Relaxed structures: P-3m1 ZrSe2(0001) on R-3m Al4C3(0001)

3 cells of ZrSe2(0001) on 4 of Al4C3(0001), with [01-10] along [1-210]; the film is strained by +1.3% and +1.3% in the plane and −0.4% along its normal. The learned potential PET-MAD placed the film on the substrate, for up to three pairs of terminations. DFT then relaxed up to 6 Å on each side of the interface, with the rest of the substrate held and the rest of the film rigid, and the same atoms of each slab alone.

The interface (48 Al, 36 C, 24 Se and 12 Zr atoms), relaxed in r2SCAN+rVV10:
120
Lattice="6.6608 0 0 -3.3304 5.7685 0 0 0 60.48" pbc="T T F"
Al -0.002 1.918 6.544
Al 3.329 1.918 6.544
Al -1.667 4.802 6.544
Al 1.663 4.802 6.544
C 1.663 2.879 6.781
C 4.994 2.879 6.781
C -0.002 5.763 6.781
C 3.329 5.763 6.781
Al -1.663 2.881 8.722
Al 1.667 2.881 8.722
Al -3.329 5.765 8.722
Al 0.002 5.765 8.722
C 0 1.919 9.729
C 3.33 1.919 9.729
C -1.665 4.804 9.729
C 1.665 4.804 9.729
Al 1.667 0.957 10.711
Al 4.997 0.957 10.711
Al 0.001 3.841 10.711
Al 3.332 3.841 10.711
C 1.665 0.961 12.62
C 4.996 0.961 12.62
C 0 3.846 12.62
C 3.33 3.846 12.62
Al 0 1.923 12.957
Al 3.33 1.923 12.957
Al -1.665 4.807 12.957
Al 1.665 4.807 12.957
Al 1.665 0.961 14.776
Al 4.996 0.961 14.776
Al 0 3.846 14.776
Al 3.33 3.846 14.776
C 0 1.923 15.113
C 3.33 1.923 15.113
C -1.665 4.807 15.113
C 1.665 4.807 15.113
Al 0 1.923 17.025
Al 3.33 1.923 17.025
Al -1.665 4.807 17.025
Al 1.665 4.807 17.025
C 1.665 0.961 18.016
C 4.996 0.961 18.016
C 0 3.846 18.016
C 3.33 3.846 18.016
Al 0 0 19.007
Al 3.33 0 19.007
Al -1.665 2.884 19.007
Al 1.665 2.884 19.007
C 0 0 20.919
C 3.33 0 20.919
C -1.665 2.884 20.919
C 1.665 2.884 20.919
Al 1.665 0.961 21.257
Al 4.996 0.961 21.257
Al 0 3.846 21.257
Al 3.33 3.846 21.257
Al 0 0 23.075
Al 3.33 0 23.075
Al -1.665 2.884 23.075
Al 1.665 2.884 23.075
C 1.665 0.961 23.412
C 4.996 0.961 23.412
C 0 3.846 23.412
C 3.33 3.846 23.412
Al 1.665 0.963 25.326
Al 4.995 0.963 25.326
Al 0 3.85 25.327
Al 3.33 3.846 25.332
C -0.001 0.004 26.308
C 3.33 0 26.305
C 1.666 2.887 26.309
C 4.993 2.886 26.309
Al -0.002 1.929 27.3
Al 3.329 1.906 27.321
Al -1.659 4.817 27.322
Al 1.657 4.817 27.323
C -0.002 1.938 29.23
C 3.328 1.908 29.256
C -1.667 4.813 29.256
C 1.669 4.813 29.257
Al 0.004 0.01 29.516
Al 1.675 2.887 29.508
Al 4.989 2.888 29.508
Al 0.004 5.756 29.62
Se 0.033 1.54 32.538
Se 3.369 3.482 32.518
Se 0.028 5.417 32.496
Zr 4.477 1.563 34.088
Zr 1.152 3.471 34.069
Zr -2.2 5.402 34.101
Se 2.259 1.559 35.617
Se -1.065 3.488 35.61
Se 2.238 5.394 35.618
Se 0.031 1.553 38.649
Se 3.361 3.476 38.649
Se 0.031 5.399 38.649
Zr 4.475 1.556 40.197
Zr 1.144 3.479 40.197
Zr -2.186 5.401 40.197
Se 2.252 1.556 41.743
Se -1.079 3.479 41.743
Se 2.252 5.401 41.743
Se 0.031 1.553 44.818
Se 3.361 3.476 44.818
Se 0.031 5.399 44.818
Zr 4.475 1.556 46.365
Zr 1.144 3.479 46.365
Zr -2.186 5.401 46.365
Se 2.252 1.556 47.911
Se -1.079 3.479 47.911
Se 2.252 5.401 47.911
Se 0.028 1.557 50.928
Se 3.358 3.48 50.928
Se 0.028 5.403 50.928
Zr 4.469 1.55 52.463
Zr 1.139 3.473 52.463
Zr -2.191 5.396 52.463
Se 2.251 1.559 54
Se -1.08 3.482 54
Se 2.251 5.404 54

The strained slab of P-3m1 ZrSe2(0001) alone (24 Se and 12 Zr atoms), relaxed in r2SCAN+rVV10:
36
Lattice="6.6608 0 0 -3.3304 5.7685 0 0 0 34.56" pbc="T T F"
Se 0.024 1.562 6.56
Se 3.353 3.484 6.56
Se 0.024 5.407 6.559
Zr 4.461 1.554 8.099
Zr 1.131 3.477 8.101
Zr -2.199 5.401 8.096
Se 2.247 1.563 9.634
Se -1.084 3.487 9.633
Se 2.248 5.409 9.633
Se 0.027 1.55 12.65
Se 3.357 3.473 12.65
Se 0.027 5.396 12.65
Zr 4.471 1.552 14.198
Zr 1.14 3.475 14.198
Zr -2.19 5.398 14.198
Se 2.248 1.552 15.744
Se -1.083 3.475 15.744
Se 2.248 5.398 15.744
Se 0.027 1.55 18.818
Se 3.357 3.473 18.818
Se 0.027 5.396 18.818
Zr 4.471 1.552 20.366
Zr 1.14 3.475 20.366
Zr -2.19 5.398 20.366
Se 2.248 1.552 21.912
Se -1.083 3.475 21.912
Se 2.248 5.398 21.912
Se 0.024 1.554 24.929
Se 3.354 3.477 24.929
Se 0.024 5.399 24.929
Zr 4.465 1.547 26.463
Zr 1.135 3.47 26.463
Zr -2.196 5.393 26.463
Se 2.247 1.555 28
Se -1.084 3.478 28
Se 2.247 5.401 28
